Relaxed structures: In0.5Al0.4375Ga0.0625As/InAs0.1875P0.8125 on InP(001)

Each layer is strained to the substrate's lattice, and an alloy is one quasirandom cell.

A superlattice of the two layers (Al11As29GaIn36P19), relaxed in r2SCAN:
96
Lattice="8.3226 0 0 0 8.3226 0 0 0 35.4451" pbc="T T T"
Al 0.009 4.225 0.693
Al 4.157 4.18 0.654
In 0.026 8.264 0.736
Al 4.146 8.306 0.653
As 6.233 4.176 1.986
As 2.096 4.265 2.047
As 6.115 8.32 2.097
As 2.221 8.229 2.179
In 2.12 2.125 3.594
In 6.201 2.123 3.606
Al 2.129 6.206 3.574
In 6.191 6.21 3.625
As 0.119 6.24 4.982
As 0.002 2.077 5.112
As 4.034 6.128 5.125
As 4.157 2.188 5.236
In 0.044 4.2 6.623
Al 4.124 4.194 6.633
In 0.045 8.277 6.625
In 4.121 8.286 6.632
As 6.139 4.267 8.031
As 6.244 8.215 8.149
As 2.194 4.163 8.154
As 2.081 0.002 8.271
Al 2.109 6.211 9.547
Ga 6.201 6.202 9.541
Al 2.113 2.115 9.558
In 6.202 2.115 9.553
As 8.322 6.122 10.842
As 0.107 2.195 10.952
As 4.151 6.238 10.968
As 4.044 2.081 11.078
In 0.036 8.285 12.337
Al 0.035 4.194 12.362
Al 4.124 4.193 12.379
Al 4.128 8.289 12.383
As 6.246 4.165 13.643
As 6.154 0.003 13.745
As 2.075 4.281 13.789
As 2.172 8.209 13.869
In 2.095 2.102 15.289
In 6.226 2.118 15.272
Al 2.09 6.226 15.315
In 6.233 6.211 15.272
As 0.087 6.231 16.745
As 8.314 2.093 16.831
As 4.073 6.21 16.756
As 4.169 2.11 16.864
In 4.189 8.287 18.341
In 0.022 4.184 18.392
In 4.143 4.197 18.418
In 8.294 8.3 18.353
P 6.246 4.192 19.849
P 2.079 4.179 19.905
As 2.087 8.307 19.887
P 6.235 8.291 19.857
In 6.204 2.089 21.293
In 2.123 2.117 21.386
In 2.08 6.208 21.44
In 6.243 6.232 21.375
P 4.192 2.097 22.862
As 8.297 2.093 22.861
P 4.182 6.227 22.879
P 8.303 6.225 22.881
In 4.207 0.004 24.325
In 4.173 4.159 24.374
In 8.314 4.194 24.412
In 8.277 8.285 24.364
P 2.09 4.166 25.865
P 6.235 4.165 25.87
As 2.089 8.32 25.861
P 6.233 8.317 25.868
In 6.245 2.085 27.335
In 6.239 6.237 27.343
In 2.078 2.12 27.383
In 2.082 6.204 27.392
P 4.178 2.086 28.828
P 8.305 2.094 28.841
P 4.179 6.235 28.832
P 8.304 6.227 28.846
In 8.277 0.003 30.301
In 4.179 4.164 30.302
In 8.305 4.157 30.345
In 4.204 8.319 30.289
P 6.233 0 31.829
P 2.104 4.166 31.772
P 6.218 4.156 31.813
As 2.086 8.315 31.812
In 2.14 2.137 33.294
In 6.184 2.088 33.302
In 2.102 6.182 33.319
In 6.221 6.228 33.294
As 0.011 2.177 34.796
P 8.318 6.143 34.753
P 4.167 6.239 34.832
P 4.149 2.085 34.87
